Relaxed surfaces of RbSiGeSnP3 (Cmc21)

Miller indices refer to the conventional cell with roughly a = 3.7 Å, b = 19.8 Å, c = 9.9 Å. A slab's termination, or an adsorbate's site, needn't be the most stable one. Unless it was free, the lattice is the bulk crystal's, which may come from another functional.

A (010) slab (4 Ge, 12 P, 4 Rb, 4 Si and 4 Sn atoms), relaxed in r2SCAN+rVV10:
28
Lattice="3.709 0 0 0 9.869 0 0 0 33.5813" pbc="T T F"
Rb 0 2.779 8.178
P 0 7.866 8.383
Sn 1.854 9.487 9.082
P 1.854 5.105 9.857
Si 0 6.462 10.093
P 0 2.363 11.414
Ge 1.854 8.74 11.727
Ge 1.854 3.806 11.829
P 0 7.3 12.175
Si 0 1.499 13.476
P 1.854 0.157 13.722
Sn 1.854 4.663 14.411
P 0 3.008 15.101
Rb 0 7.747 15.618
Rb 1.854 2.812 17.964
P 1.854 7.943 18.48
Sn 0 9.597 19.17
P 0 5.092 19.86
Si 1.854 6.434 20.106
P 1.854 2.365 21.407
Ge 0 8.741 21.752
Ge 0 3.806 21.854
P 1.854 7.297 22.168
Si 1.854 1.528 23.488
P 0 0.17 23.724
Sn 0 4.553 24.499
P 1.854 2.932 25.198
Rb 1.854 7.714 25.403

A (130) slab (8 Ge, 24 P, 8 Rb, 8 Si and 8 Sn atoms), relaxed in r2SCAN+rVV10:
56
Lattice="9.869 0 0 0 11.4199 0 0 0 28.4392" pbc="T T F"
Sn 8.936 2.625 7.669
P 7.091 4.61 7.861
P 5.383 3.384 8.509
Rb 2.889 0.729 8.681
P 3.234 8.384 9.021
Si 2.243 6.479 9.066
Rb 7.252 8.888 9.113
P 7.74 0.93 9.241
Ge 8.809 4.424 9.626
Ge 3.788 4.707 9.63
Si 6.389 2.338 10.294
P 0.292 6.301 10.339
Sn 4.551 7.003 10.805
P 2.377 3.342 10.904
Sn 9.549 0.567 11.096
P 7.348 4.025 11.403
P 5.042 1.108 11.646
Si 1.457 5.124 11.951
Rb 2.648 9.964 12.163
P 7.952 10.388 12.405
Ge 8.774 2.674 12.668
Ge 3.797 2.807 12.707
Rb 7.797 7.003 12.736
P 2.913 6.589 12.77
Si 6.448 0.343 13.307
P 0.141 4.416 13.692
P 2.349 1.506 14.029
Sn 4.629 5.045 14.014
P 7.284 2.107 14.41
Sn 9.564 9.989 14.425
P 5.075 10.618 14.747
Si 1.513 3.271 15.132
Ge 8.732 0.807 15.732
Rb 2.862 8.031 15.704
P 7.848 8.445 15.669
Ge 3.84 0.94 15.771
P 3.018 4.646 16.034
Rb 7.582 5.07 16.276
Si 6.392 9.91 16.488
P 0.108 2.506 16.793
P 2.413 11.008 17.036
Sn 4.615 3.047 17.344
P 7.311 0.272 17.536
Sn 9.486 8.03 17.634
Si 1.454 1.276 18.145
P 5.226 8.732 18.1
Ge 8.723 10.327 18.81
Ge 3.874 10.61 18.813
P 2.806 2.683 19.199
Rb 2.318 6.146 19.326
P 8.168 6.649 19.419
Si 7.178 8.555 19.374
Rb 7.824 2.885 19.758
P 0.449 0.23 19.93
P 2.157 10.423 20.578
Sn 4.001 0.988 20.771

A (021) slab (8 Ge, 24 P, 8 Rb, 8 Si and 8 Sn atoms), relaxed in r2SCAN+rVV10 with the first 22 atoms held:
56
Lattice="7.418 0 0 -1.8545 14.0307 0 0 0 29.9299" pbc="T T F"
P 1.854 4.947 12.223
P 5.563 4.947 12.223
Ge 0 6.259 12.956
Ge 3.709 6.259 12.956
Rb 1.854 11.79 13.051
Rb 5.563 11.79 13.051
Rb 1.854 2.84 14.965
Rb 5.563 2.84 14.965
P 1.854 9.026 15.128
P 5.563 9.026 15.128
P 0 5.805 15.276
P 3.709 5.805 15.276
Si 1.854 6.963 16.012
Si 5.563 6.963 16.012
P 0 12.07 16.018
P 3.709 12.07 16.018
Ge 0 9.746 16.448
Ge 3.709 9.746 16.448
P 0 0.98 17.132
P 3.709 0.98 17.132
Si 1.854 12.794 17.184
Si 5.563 12.794 17.184
Rb 0 10.284 8.161
P 1.856 1.725 8.383
P 5.562 1.717 8.372
P -0.001 5.146 8.86
P 3.71 5.151 8.865
Ge -0.003 2.848 9.275
Ge 3.712 2.853 9.279
P 1.845 12.755 9.664
P 5.573 12.757 9.663
Si 1.855 0.024 9.915
Si 5.563 0.003 9.896
Si 1.851 5.8 10.081
Si 5.567 5.802 10.08
P 1.847 8.021 10.078
P 5.571 8.022 10.077
Sn 0 8.689 11.743
Sn 3.709 8.712 11.694
Sn -0.004 2.365 11.849
Sn 3.713 2.361 11.852
P 1.853 0.68 12.146
P 5.565 0.665 12.126
P 5.543 6.927 18.242
P 1.871 6.944 18.254
Rb 0.003 4.257 18.39
Sn 1.864 1.169 18.925
Sn 5.554 1.167 18.926
Sn -0.004 8.601 18.942
Sn 3.71 8.64 18.944
P 1.856 11.844 19.208
P 5.563 11.891 19.192
Rb 3.705 4.432 19.598
Ge 0.019 12.822 20.375
Ge 3.692 12.819 20.379
Rb 5.59 10.227 21.901

A (133) slab (10 Ge, 30 P, 10 Rb, 10 Si and 10 Sn atoms), relaxed in r2SCAN+rVV10 with the first 25 atoms held:
70
Lattice="11.4199 0 0 -5.4207 13.85 0 0 0 26.9073" pbc="T T F"
Ge -2.7 11.278 11.424
Rb 6.247 6 11.705
P -3.24 13.586 11.709
Sn 3.138 3.447 11.785
P 2.858 5.998 12.033
Ge -0.913 5.481 12.57
P -2.181 7.504 12.566
Si 9.97 1.881 12.715
Si -0.357 8.805 12.714
P 8.8 3.866 12.824
P -0.994 10.999 13.035
P 8.562 0.245 13.223
Rb 5.173 0.574 13.226
Sn 4.668 12.031 13.47
Ge -4.507 13.55 13.732
P 0.374 2.008 14.017
Rb 4.44 8.273 14.013
Sn 1.331 5.719 14.093
P 1.051 8.271 14.341
Ge -2.72 7.754 14.878
P 7.432 9.777 14.874
Si 8.163 4.153 15.023
Si -2.164 11.077 15.022
P 6.993 6.139 15.132
P -2.801 13.271 15.343
Ge 2.563 0.928 7.778
P 1.339 2.95 7.921
P -4.555 13.15 8.209
P 2.552 6.456 8.442
Rb 3.556 9.57 8.375
P 6.967 9.329 8.535
Si 2.911 4.328 8.677
Si -3.47 11.257 8.724
Ge -0.608 9.118 8.943
Rb 8.294 3.649 9.008
P -1.369 11.345 9.395
Sn -2.715 7.577 9.484
P 4.725 3.506 9.593
Sn 4.346 0.923 9.717
Ge 0.848 3.248 10.264
P -0.367 5.283 10.288
Si 1.474 6.604 10.382
Si -5.082 13.498 10.393
P 10.58 1.612 10.519
P 0.884 8.79 10.78
P 4.945 11.82 10.867
Rb 1.589 12.144 10.889
Sn 6.473 9.771 11.112
P 6.763 2.545 15.631
Rb 3.328 2.907 15.717
Sn 8.355 0.495 15.807
Ge 10.634 1.986 16.093
P -1.304 4.306 16.232
Sn -0.549 7.911 16.475
Rb 2.623 10.534 16.468
P -0.8 10.502 16.734
Ge 6.38 10.08 16.944
P 5.47 12.165 17.108
Si 6.353 6.555 17.324
Si -4.093 13.428 17.322
P 5.045 8.347 17.48
P 0.774 1.69 17.739
Ge 8.628 4.645 18.004
P 4.955 5.006 18.03
Sn 6.492 3.01 18.22
Rb 1.494 5.162 18.322
P 8.416 6.852 18.288
Sn -2.807 10.693 18.344
Rb 0.464 13.28 18.578
P -2.771 13.044 19.064

A (021) slab (4 Ge, 12 P, 4 Rb, 4 Si and 4 Sn atoms), relaxed in r2SCAN+rVV10 with the first 12 atoms held:
28
Lattice="3.709 0 0 -1.8545 14.0307 0 0 0 28.0155" pbc="T T F"
P 0 13.976 11.213
Sn 0 8.718 11.788
Sn 0 1.609 11.88
P 1.854 4.947 12.223
Ge 0 6.259 12.956
Rb 1.854 11.79 13.051
Rb 1.854 2.84 14.965
P 1.854 9.026 15.128
P 0 5.805 15.276
Si 1.854 6.963 16.012
P 0 12.07 16.018
Ge 0 9.746 16.448
P 1.854 2.124 8.118
Rb 0 10.126 8.219
P 1.854 12.909 8.407
Si 1.854 0.055 8.952
P 0 5.141 8.959
Ge 0 2.835 9.421
Si 1.854 5.814 10.139
P 1.854 8.048 10.134
P 0 0.954 17.214
Si 1.854 12.741 17.229
P 1.854 6.974 18.229
Sn 1.854 1.452 18.899
Sn 0 8.644 18.975
P 1.854 11.687 19.224
Rb 0 4.603 19.485
Ge 0 12.953 19.946

A (131) slab (16 Ge, 48 P, 16 Rb, 16 Si and 16 Sn atoms), relaxed in r2SCAN+rVV10 with the first 40 atoms held:
112
Lattice="11.4199 0 0 -3.6138 20.774 0 0 0 28.2102" pbc="T T F"
P 6.993 5.752 12.72
Rb 4.44 8.162 12.665
P 5.186 16.139 12.72
Rb 2.633 18.549 12.665
P 0.813 0.651 13
P 9.987 3.558 12.963
P 1.051 8.014 12.959
P -0.994 11.038 13
P 8.18 13.945 12.963
P -0.756 18.401 12.959
Ge 8.7 7.312 13.209
Ge 6.893 17.699 13.209
Sn 6.475 1.383 13.849
Sn 4.668 11.77 13.849
P 7.432 9.126 14.105
P 5.625 19.513 14.105
P 4.948 3.341 14.545
P 3.141 13.728 14.545
Rb 1.559 3.634 14.694
Sn -0.476 6.849 14.68
Rb -0.248 14.021 14.694
Sn -2.283 17.236 14.68
Ge 8.72 2.627 14.759
Si 6.356 5.033 14.817
Si 9.256 10.226 14.815
Ge 6.913 13.014 14.759
Si 4.549 15.42 14.817
Si 7.449 20.613 14.815
Rb 2.633 9.172 15.743
Rb 0.826 19.559 15.743
P 5.186 6.762 15.797
P 3.379 17.149 15.797
P 8.18 4.568 16.04
P -0.756 9.024 16.036
P 6.373 14.955 16.04
P -2.563 19.411 16.036
P 10.426 1.661 16.078
P 8.619 12.048 16.078
Ge 6.893 8.322 16.287
Ge 5.086 18.709 16.287
Sn 1.466 4.943 8.031
P -0.478 6.784 8
Ge -0.906 11.09 8
Rb 5.1 12.955 8
P 9.49 0.965 8.142
Rb 7.644 8.006 8.164
Ge 0.689 0.88 8.258
P 8.073 11.429 8.449
Sn 1.281 15.094 8.414
Rb 1.62 20.586 8.395
Si -1.332 18.22 8.479
P -0.592 13.454 8.709
Si 9.858 2.79 9.233
Si 1.002 7.931 9.172
P 0.707 17.357 9.393
Rb 4.729 17.251 9.455
P 2.734 6.684 9.603
Si 8.806 13.2 9.606
P 8.66 4.654 9.682
P 7.34 14.999 9.676
P -1.504 20.247 9.679
P 0.581 2.805 9.791
P 0.607 10.009 9.83
Ge -2.571 16.809 10.156
Ge -1.055 6.203 10.251
Sn 8.623 0.397 10.636
Sn 6.713 10.622 10.764
P 9.197 8.097 11.066
P 7.409 18.434 11.077
P 6.842 2.203 11.333
P 5.081 12.667 11.327
Rb 3.476 2.429 11.535
Rb 1.661 12.802 11.528
Sn -0.389 16.209 11.606
Ge 10.694 1.778 11.691
Sn 1.269 5.802 11.667
Si -0.387 9.231 11.74
Si 6.396 14.434 11.721
Si -2.225 19.609 11.73
Si 8.092 3.988 11.788
Ge 8.716 12.066 11.756
P 5.561 10.245 16.889
P 3.742 20.531 16.896
Sn 4.63 2.384 16.975
Sn 2.855 12.993 17.125
Si 9.151 0.764 17.737
Ge 6.98 3.507 17.75
Sn 9.039 7.793 17.811
Si 7.297 11.316 17.837
Ge 5.245 14.053 17.931
Si 3.028 16.6 17.928
Sn 7.131 18.137 17.869
Si 4.771 6.017 18.004
P 3.277 4.314 18.101
P 1.48 15.006 18.196
Rb -2.262 15.182 18.22
Rb -0.478 4.708 18.333
Rb -0.287 11.281 18.646
Rb 1.707 0.584 18.813
Ge 5.76 9.058 18.847
P 8.471 2.398 19.127
P 6.567 5.313 19.145
P 4.86 16.061 19.078
P 3.964 7.752 19.176
P 6.765 12.895 19.223
Ge 3.707 19.999 19.208
P 8.004 9.722 19.333
P 2.152 18.199 19.257
P 6.219 20.108 19.331
P 6.915 1.345 20.288
Sn 4.849 3.658 20.294
Sn 2.655 15.783 20.589

A (151) slab (8 Ge, 24 P, 8 Rb, 8 Si and 8 Sn atoms), relaxed in r2SCAN+rVV10 with the first 21 atoms held:
56
Lattice="10.543 0 0 3.262 13.2212 0 0 0 26.3718" pbc="T T F"
Ge 12.059 12.36 11.241
P 7.379 9.422 11.605
Si 1.403 0.907 11.722
Sn 5.019 1.992 11.842
Rb 8.535 3.403 12.195
Sn 11.595 7.934 12.411
P 10.054 11.868 12.44
Ge 6.135 11.203 12.535
P 9.404 6.636 12.815
P 10.041 0.306 12.876
P 2.828 1.771 13.184
P 4.131 10.083 13.188
Si 7.979 8.204 13.47
Rb 3.263 5.111 13.682
Ge 10.754 10.081 13.86
P 6.074 7.143 14.224
Si 3.36 11.848 14.341
Sn 6.976 12.934 14.461
Rb 7.23 1.123 14.814
Sn 10.29 5.655 15.03
P 8.75 9.589 15.059
Rb 5.428 11.74 7.352
P 3.646 1.502 7.982
Sn 5.796 2.962 8.449
Si 10.764 12.266 8.804
Ge 10.4 0.855 8.95
Si 2.592 3.302 8.987
P 8.634 11.66 9.045
Sn 12.631 10.448 9.343
Rb 10.552 5.731 9.425
P 8.061 1.002 9.681
Ge 4.188 0.293 9.923
P 10.702 8.951 10.118
P 0.768 2.552 10.283
P 4.347 4.029 10.306
P 5.445 12.37 10.579
Si 9.25 10.453 10.884
Rb 4.641 7.535 10.951
Ge 4.786 8.875 15.141
P 11.942 11.39 15.411
P 8.141 4.31 15.543
P 2.738 7.858 15.629
P 4.76 12.691 15.846
Si 6.736 5.974 16.037
Ge 9.508 7.759 16.491
Si 12.533 9.651 16.74
Rb 1.762 2.852 16.794
P 4.907 4.805 16.813
Sn 5.518 10.514 17.157
P 7.594 7.137 17.737
P 11.007 8.691 18.044
Rb 9.041 11.302 18.045
Ge 2.762 7.524 18.124
Sn 8.403 4.604 18.193
P 5.848 3.724 18.257
P 3.357 9.948 18.453

A (113) slab (10 Ge, 30 P, 10 Rb, 10 Si and 10 Sn atoms), relaxed in r2SCAN+rVV10 with the first 28 atoms held:
70
Lattice="10.144 0 0 -2.0342 14.7333 0 0 0 28.6261" pbc="T T F"
Rb 3.111 4.668 12.026
Si -0.402 13.955 12.021
P 1.593 1.513 12.286
Ge 8.438 10.855 12.278
Rb 4.321 12.342 12.303
P 7.689 13.12 12.376
Si 7.155 7.491 12.835
P 6.517 9.7 13.026
Sn 0.821 10.602 13.26
P 1.183 13.154 13.348
Ge 9.138 4.846 13.502
P -0.935 7.223 13.702
P 5.57 6.253 13.768
Sn 6.611 3.895 13.855
Si 0.955 1.929 14.463
Rb 2.433 7.375 14.469
Rb 5.677 0.316 14.746
P 0.915 4.22 14.728
Ge 7.76 13.563 14.721
P 9.045 1.094 14.819
Si 6.477 10.199 15.278
P 5.839 12.407 15.468
Sn 0.142 13.31 15.703
P 2.539 1.128 15.791
Ge 8.46 7.553 15.945
P 8.531 9.931 16.145
P 4.892 8.96 16.211
Sn 5.933 6.602 16.297
P 7.767 4.338 8.167
Ge -1.422 14.281 8.429
Si 8.512 2.345 8.556
P 7.162 0.629 8.701
P 0.553 1.915 8.839
Rb 4.092 1.931 8.866
Rb 5.08 9.473 9.483
Sn 6.494 13.287 9.478
Ge 8.973 8.125 9.594
P 8.367 10.415 9.893
P 0.358 13.596 9.92
Si 0.164 11.397 10.223
Si 7.77 4.822 10.326
P 7.116 7.018 10.611
P 1.88 10.196 10.841
Ge -0.278 2.226 11.049
Sn 0.891 7.764 11.197
Sn 7.346 1.199 11.301
P 6.239 3.512 11.33
P -0.305 4.586 11.27
Si 0.271 4.547 16.901
Rb 1.669 10.092 16.874
Ge 9.01 1.441 17.148
P 8.383 3.747 17.204
P 0.208 6.82 17.155
Rb 5.073 2.982 17.442
Si 5.457 12.946 17.683
P 7.19 0.362 18.026
Sn 1.418 1.222 18.106
P 1.881 3.817 18.292
Ge 8.193 10.324 18.368
P 3.673 11.987 18.498
Sn 5.056 9.826 18.817
Si -0.785 7.257 19.115
P 6.835 11.898 19.182
Rb 3.057 6.786 19.503
Ge 8.268 3.89 19.57
P -0.546 9.334 19.816
Rb 0.641 12.778 19.818
P 7.623 6.176 20.109
Sn 0.716 3.285 20.528
P -0.436 5.754 20.732

A (011) slab (6 Ge, 18 P, 6 Rb, 6 Si and 6 Sn atoms), relaxed in r2SCAN+rVV10 with the first 21 atoms held:
42
Lattice="3.709 0 0 0 22.2542 0 0 0 30.7889" pbc="T T F"
P 1.854 21.899 12.373
P 0 16.284 12.837
Rb 1.854 4.533 12.887
Si 0 22.219 13.707
Rb 1.854 13.63 13.891
Sn 1.854 17.653 13.993
P 0 7.248 14.116
P 0 2.085 14.357
P 1.854 10.352 14.992
Si 1.854 8.115 15.18
P 0 20.712 15.371
Sn 1.854 2.174 16.147
Ge 0 10.619 16.471
Ge 1.854 21.726 16.481
P 0 12.96 16.796
P 1.854 7.345 17.259
Rb 0 17.848 17.309
Si 1.854 13.28 18.13
Rb 0 4.691 18.314
Sn 0 8.714 18.416
P 1.854 20.564 18.539
P 0 9.609 8.126
Rb 0 13.527 8.715
Si 1.854 9.356 9.387
P 1.854 16.161 9.797
P 1.854 11.385 10.512
P 0 19.316 10.595
Si 0 17.079 10.713
P 1.854 7.575 10.817
Ge 0 8.363 12.058
Ge 1.854 19.575 12.051
Sn 0 11.001 12.176
P 1.854 15.399 18.847
P 0 1.444 19.133
Si 0 21.508 19.559
P 1.854 11.63 19.677
Ge 1.854 2.384 20.292
Sn 0 15.31 20.612
Ge 0 12.583 20.775
Rb 1.854 18.362 21.541
P 0 21.047 21.726
Sn 1.854 0.484 22.317

A (011) slab (6 Ge, 18 P, 6 Rb, 6 Si and 6 Sn atoms), relaxed in r2SCAN+rVV10 with the first 21 atoms held:
42
Lattice="3.709 0 0 0 22.2542 0 0 0 30.7889" pbc="T T F"
P 1.854 21.899 12.373
P 0 16.284 12.837
Rb 1.854 4.533 12.887
Si 0 22.219 13.707
Rb 1.854 13.63 13.891
Sn 1.854 17.653 13.993
P 0 7.248 14.116
P 0 2.085 14.357
P 1.854 10.352 14.992
Si 1.854 8.115 15.18
P 0 20.712 15.371
Sn 1.854 2.174 16.147
Ge 0 10.619 16.471
Ge 1.854 21.726 16.481
P 0 12.96 16.796
P 1.854 7.345 17.259
Rb 0 17.848 17.309
Si 1.854 13.28 18.13
Rb 0 4.691 18.314
Sn 0 8.714 18.416
P 1.854 20.564 18.539
P 0 9.735 8.173
Rb 0 13.48 8.744
Si 1.854 9.483 9.442
P 1.854 16.141 9.827
P 0 19.319 10.591
P 1.854 11.448 10.664
Si 0 17.086 10.716
P 1.854 7.621 10.787
Ge 0 8.355 12.056
Ge 1.854 19.575 12.051
Sn 0 10.971 12.295
P 1.854 15.405 18.828
P 0 1.444 19.119
Si 0 21.51 19.556
P 1.854 11.643 19.684
Ge 1.854 2.388 20.279
Sn 0 15.31 20.594
Ge 0 12.579 20.799
Rb 1.854 18.347 21.562
P 0 21.049 21.722
Sn 1.854 0.49 22.306

A (112) slab (8 Ge, 24 P, 8 Rb, 8 Si and 8 Sn atoms), relaxed in r2SCAN+rVV10 with the first 28 atoms held:
56
Lattice="10.144 0 0 -1.3561 12.2713 0 0 0 26.328" pbc="T T F"
Si 7.833 4.75 10.883
Ge 9.816 2.025 11.01
Ge 9.116 8.158 11.006
Sn 7.289 1.023 11.166
Rb 4.999 9.61 11.327
Si 0.276 11.247 11.371
P 7.195 6.877 11.509
P 6.249 3.351 11.55
P 8.367 10.358 11.553
P -0.257 4.315 11.679
Sn 1.499 7.714 11.918
P 1.593 1.168 12.087
Rb 3.111 4.311 12.46
P 1.861 10.197 12.513
Si 7.155 6.917 13.815
Ge 9.138 4.192 13.942
Ge 8.438 10.325 13.939
Sn 6.611 3.19 14.099
Si 0.955 1.142 14.304
Rb 4.321 11.777 14.26
P 6.517 9.044 14.442
P 9.045 0.253 14.486
P 5.57 5.518 14.483
P 9.209 6.482 14.612
Sn 0.821 9.881 14.851
P 0.915 3.335 15.02
P 2.539 0.093 15.445
Rb 2.433 6.479 15.393
Ge -0.47 5.924 7.776
Ge -0.768 12.113 7.828
Rb 5.741 7.26 8.155
P 7.049 0.854 8.502
Si 8.476 2.479 8.611
P 7.811 4.624 8.611
P 9.028 8.104 8.574
P 0.495 2.08 8.721
Sn 7.185 10.951 8.808
Si 0.836 8.995 9.082
Rb 3.925 2.018 9.174
P 0.998 11.22 9.215
Sn 1.534 5.234 9.383
P 2.546 7.71 9.446
Ge 8.649 0.395 16.807
Si 6.438 9.224 16.766
Ge 8.852 6.627 16.932
Sn 6.207 5.893 17.001
Si 0.205 3.436 17.233
P 4.763 7.913 17.339
P 5.659 11.212 17.378
P 8.327 2.536 17.523
Sn 1.093 0.165 17.608
Rb 5.099 1.781 17.682
P 8.429 8.73 17.692
P 0.338 5.516 18.014
P 1.901 2.444 18.216
Rb 1.595 8.637 18.718

A (001) slab (4 Ge, 12 P, 4 Rb, 4 Si and 4 Sn atoms), relaxed in r2SCAN+rVV10 with the first 16 atoms held:
28
Lattice="3.709 0 0 -1.8545 9.9731 0 0 0 35.2077" pbc="T T F"
Sn 0 7.414 12.454
P 1.854 1.965 12.885
Si 0 1.661 14.222
P 1.854 9.545 15.046
Rb 1.854 6.119 15.513
P 0 3.273 15.745
Ge 0 9.962 16.49
Sn 1.854 2.559 17.389
P 0 8.008 17.819
Si 1.854 8.312 19.157
P 0 0.428 19.98
Rb 0 3.854 20.447
P 1.854 6.7 20.679
Ge 1.854 0.011 21.424
Sn 0 7.414 22.323
P 1.854 1.965 22.754
P 0 7.524 8.165
Si 1.854 8.176 9.271
P 0 0.317 10.092
Rb 0 3.817 10.335
P 1.854 6.598 10.939
Ge 0 9.969 11.549
Si 0 1.559 24.07
P 1.854 9.366 24.654
Rb 1.854 5.895 25.359
P 0 2.972 25.769
Ge 0 9.008 26.103
Sn 1.854 1.68 27.026

A (031) slab (8 Ge, 24 P, 8 Rb, 8 Si and 8 Sn atoms), relaxed in r2SCAN+rVV10 with the first 20 atoms held:
56
Lattice="3.709 0 0 0 35.6992 0 0 0 28.0996" pbc="T T F"
Ge 0 16.887 11.859
Ge 1.854 34.724 11.878
Si 1.854 14.072 11.979
Si 1.854 20.02 11.982
Sn 0 23.148 13.006
P 0 2.165 13.464
Rb 1.854 26.408 13.641
P 1.854 5.324 13.739
P 1.854 14.434 14.167
P 1.854 19.536 14.174
P 1.854 34.734 14.242
P 0 8.426 14.253
Sn 0 16.196 14.493
Rb 0 31.766 14.52
Ge 1.854 3.13 14.616
Ge 0 20.966 14.635
Si 0 0.315 14.736
Si 0 6.263 14.739
Sn 1.854 9.391 15.763
P 1.854 24.107 16.221
P 1.854 32.798 8.044
P 0 29.334 8.27
P 0 0.135 8.634
Ge 1.854 30.629 8.888
Si 0 33.669 9.118
Rb 0 24.027 9.354
Sn 1.854 1.097 10.087
P 1.854 26.686 10.11
Si 0 27.99 10.126
P 1.854 15.936 10.738
Rb 0 4.199 11.002
P 0 19.084 10.984
P 0 33.261 11.391
P 1.854 22.193 11.501
Sn 1.854 30.692 11.499
P 0 12.823 11.596
Rb 1.854 10.194 11.936
P 0 29.116 12.173
Rb 0 12.509 15.896
P 0 27.251 16.504
P 0 0.764 16.903
P 0 5.721 16.914
P 0 21.024 16.999
Rb 1.854 18.229 17.128
P 1.854 30.349 17.103
Sn 1.854 2.558 17.303
Ge 1.854 7.129 17.369
Ge 0 25.042 17.394
Si 1.854 22.286 17.551
Si 1.854 28.141 17.552
Sn 0 31.194 18.64
Rb 1.854 34.401 18.648
P 1.854 22.528 19.739
P 1.854 27.503 19.731
Sn 0 24.287 20.051
Ge 0 28.898 20.111

A (031) slab (8 Ge, 24 P, 8 Rb, 8 Si and 8 Sn atoms), relaxed in r2SCAN+rVV10 with the first 20 atoms held:
56
Lattice="3.709 0 0 0 35.6992 0 0 0 28.0996" pbc="T T F"
Ge 0 16.887 11.859
Ge 1.854 34.724 11.878
Si 1.854 14.072 11.979
Si 1.854 20.02 11.982
Sn 0 23.148 13.006
P 0 2.165 13.464
Rb 1.854 26.408 13.641
P 1.854 5.324 13.739
P 1.854 14.434 14.167
P 1.854 19.536 14.174
P 1.854 34.734 14.242
P 0 8.426 14.253
Sn 0 16.196 14.493
Rb 0 31.766 14.52
Ge 1.854 3.13 14.616
Ge 0 20.966 14.635
Si 0 0.315 14.736
Si 0 6.263 14.739
Sn 1.854 9.391 15.763
P 1.854 24.107 16.221
P 1.854 32.759 8.068
P 0 29.312 8.291
P 0 0.11 8.62
Ge 1.854 30.598 8.944
Si 0 33.645 9.129
Rb 0 24.031 9.326
Sn 1.854 1.08 10.066
P 1.854 26.65 10.12
Si 0 27.961 10.139
P 1.854 15.933 10.736
Rb 0 4.17 10.989
P 0 19.083 10.984
P 0 33.26 11.407
P 1.854 22.194 11.498
P 0 12.816 11.623
Sn 1.854 30.672 11.56
Rb 1.854 10.175 11.949
P 0 29.066 12.179
Rb 0 12.499 15.897
P 0 27.281 16.502
P 0 0.775 16.904
P 0 5.729 16.918
P 0 21.029 17.012
Rb 1.854 18.225 17.123
P 1.854 30.354 17.132
Sn 1.854 2.565 17.311
Ge 0 25.077 17.348
Ge 1.854 7.13 17.373
Si 1.854 22.299 17.561
Si 1.854 28.154 17.574
Rb 1.854 34.323 18.549
Sn 0 31.136 18.71
P 1.854 27.481 19.735
P 1.854 22.555 19.76
Sn 0 24.327 19.965
Ge 0 28.853 20.228
